Relaxed crystal structures

RbHf3N4 (P-6m2), relaxed in r2SCAN:
{"group": "P-6m2", "cell": {"a": 3.228, "c": 12.126}, "sites": [["Hf", "1a", 0, 0, 0], ["N", "2h", "1/3", "2/3", 0.1131], ["Hf", "2i", "2/3", "1/3", 0.2299], ["N", "2g", 0, 0, 0.311], ["Rb", "1d", "1/3", "2/3", 0.5]]}

CsHf3N4 (P63/mmc), relaxed in r2SCAN:
{"group": "P6_3/mmc", "cell": {"a": 3.279, "c": 24.608}, "sites": [["Hf", "2a", 0, 0, 0], ["N", "4f", "1/3", "2/3", 0.0516], ["Hf", "4f", "2/3", "1/3", 0.1103], ["N", "4e", 0, 0, 0.1489], ["Cs", "2c", "1/3", "2/3", 0.25]]}

CsY2Hf3N6 (P-3m1), relaxed in r2SCAN:
{"group": "P-3m1", "cell": {"a": 3.327, "c": 17.977}, "sites": [["Hf", "1a", 0, 0, 0], ["N", "2d", "1/3", "2/3", 0.0688], ["Y", "2d", "2/3", "1/3", 0.1525], ["N", "2c", 0, 0, 0.2307], ["Hf", "2d", "1/3", "2/3", 0.3096], ["N", "2d", "2/3", "1/3", 0.361], ["Cs", "1b", 0, 0, 0.5]]}

RbHf5N6 (P-6m2), relaxed in r2SCAN:
{"group": "P-6m2", "cell": {"a": 3.223, "c": 17.299}, "sites": [["Hf", "1a", 0, 0, 0], ["N", "2h", "1/3", "2/3", 0.0801], ["Hf", "2i", "2/3", "1/3", 0.1516], ["N", "2g", 0, 0, 0.2273], ["Hf", "2h", "1/3", "2/3", 0.3108], ["N", "2i", "2/3", "1/3", 0.3676], ["Rb", "1b", 0, 0, 0.5]]}

RbHf7N8 (R-3m), relaxed in r2SCAN:
{"group": "R-3m", "cell": {"a": 3.209, "c": 67.936}, "sites": [["Hf", "3a", 0, 0, 0], ["N", "6c", 0, 0, 0.3147], ["Hf", "6c", 0, 0, 0.3725], ["N", "6c", 0, 0, 0.2737], ["Hf", "6c", 0, 0, 0.0777], ["N", "6c", 0, 0, 0.4304], ["Hf", "6c", 0, 0, 0.2149], ["N", "6c", 0, 0, 0.1329], ["Rb", "3b", 0, 0, 0.5]]}

RbHf5N6 (P63/mmc), relaxed in r2SCAN:
{"group": "P6_3/mmc", "cell": {"a": 3.223, "c": 34.61}, "sites": [["Rb", "2a", 0, 0, 0], ["N", "4f", "2/3", "1/3", 0.0663], ["Hf", "4f", "1/3", "2/3", 0.0947], ["N", "4e", 0, 0, 0.1364], ["Hf", "4f", "2/3", "1/3", 0.1742], ["N", "4f", "1/3", "2/3", 0.21], ["Hf", "2b", 0, 0, 0.25]]}

RbHf7N8 (P-6m2), relaxed in r2SCAN:
{"group": "P-6m2", "cell": {"a": 3.202, "c": 22.732}, "sites": [["Hf", "1a", 0, 0, 0], ["N", "2h", "1/3", "2/3", 0.0614], ["Hf", "2i", "2/3", "1/3", 0.1176], ["N", "2g", 0, 0, 0.1713], ["Hf", "2h", "1/3", "2/3", 0.2331], ["N", "2g", 0, 0, 0.2928], ["Hf", "2i", "2/3", "1/3", 0.3556], ["N", "2h", "1/3", "2/3", 0.3993], ["Rb", "1b", 0, 0, 0.5]]}

RbHf6N7 (R3m), relaxed in r2SCAN:
{"group": "R3m", "cell": {"a": 3.22, "c": 59.728}, "sites": [["Hf", "3a", 0, 0, 0], ["Hf", "3a", 0, 0, 0.7117], ["Hf", "3a", 0, 0, 0.4212], ["Hf", "3a", 0, 0, 0.1339], ["Hf", "3a", 0, 0, 0.6234], ["Hf", "3a", 0, 0, 0.2435], ["N", "3a", 0, 0, 0.3565], ["N", "3a", 0, 0, 0.0662], ["N", "3a", 0, 0, 0.7766], ["N", "3a", 0, 0, 0.4838], ["N", "3a", 0, 0, 0.3099], ["N", "3a", 0, 0, 0.9345], ["N", "3a", 0, 0, 0.5605], ["Rb", "3a", 0, 0, 0.8551]]}

RbHf6N7 (P3m1), relaxed in r2SCAN:
{"group": "P3m1", "cell": {"a": 3.215, "c": 19.987}, "sites": [["Rb", "1a", 0, 0, 0], ["N", "1c", "2/3", "1/3", 0.1182], ["Hf", "1b", "1/3", "2/3", 0.1663], ["N", "1a", 0, 0, 0.2392], ["Hf", "1c", "2/3", "1/3", 0.3062], ["N", "1b", "1/3", "2/3", 0.3649], ["Hf", "1a", 0, 0, 0.4344], ["N", "1b", "1/3", "2/3", 0.5042], ["Hf", "1c", "2/3", "1/3", 0.5709], ["N", "1a", 0, 0, 0.6291], ["Hf", "1b", "1/3", "2/3", 0.6993], ["N", "1a", 0, 0, 0.7678], ["Hf", "1c", "2/3", "1/3", 0.8379], ["N", "1b", "1/3", "2/3", 0.8883]]}

RbHf6N7 (P3m1), relaxed in r2SCAN:
{"group": "P3m1", "cell": {"a": 3.213, "c": 40.013}, "sites": [["Rb", "1a", 0, 0, 0], ["N", "1c", "2/3", "1/3", 0.0581], ["Hf", "1b", "1/3", "2/3", 0.0825], ["N", "1a", 0, 0, 0.1189], ["Hf", "1c", "2/3", "1/3", 0.1519], ["N", "1b", "1/3", "2/3", 0.182], ["Hf", "1a", 0, 0, 0.2169], ["N", "1b", "1/3", "2/3", 0.2519], ["Hf", "1c", "2/3", "1/3", 0.2839], ["N", "1a", 0, 0, 0.3144], ["Hf", "1b", "1/3", "2/3", 0.3495], ["N", "1a", 0, 0, 0.3846], ["Hf", "1c", "2/3", "1/3", 0.4164], ["N", "1b", "1/3", "2/3", 0.4468], ["Hf", "1a", 0, 0, 0.4819], ["N", "1b", "1/3", "2/3", 0.5167], ["Hf", "1c", "2/3", "1/3", 0.5492], ["N", "1a", 0, 0, 0.5789], ["Hf", "1b", "1/3", "2/3", 0.614], ["N", "1a", 0, 0, 0.6481], ["Hf", "1c", "2/3", "1/3", 0.6834], ["N", "1b", "1/3", "2/3", 0.7083], ["Rb", "1a", 0, 0, 0.7651], ["N", "1c", "2/3", "1/3", 0.823], ["Hf", "1b", "1/3", "2/3", 0.8474], ["N", "1a", 0, 0, 0.8832], ["Hf", "1c", "2/3", "1/3", 0.9186], ["N", "1b", "1/3", "2/3", 0.9434]]}
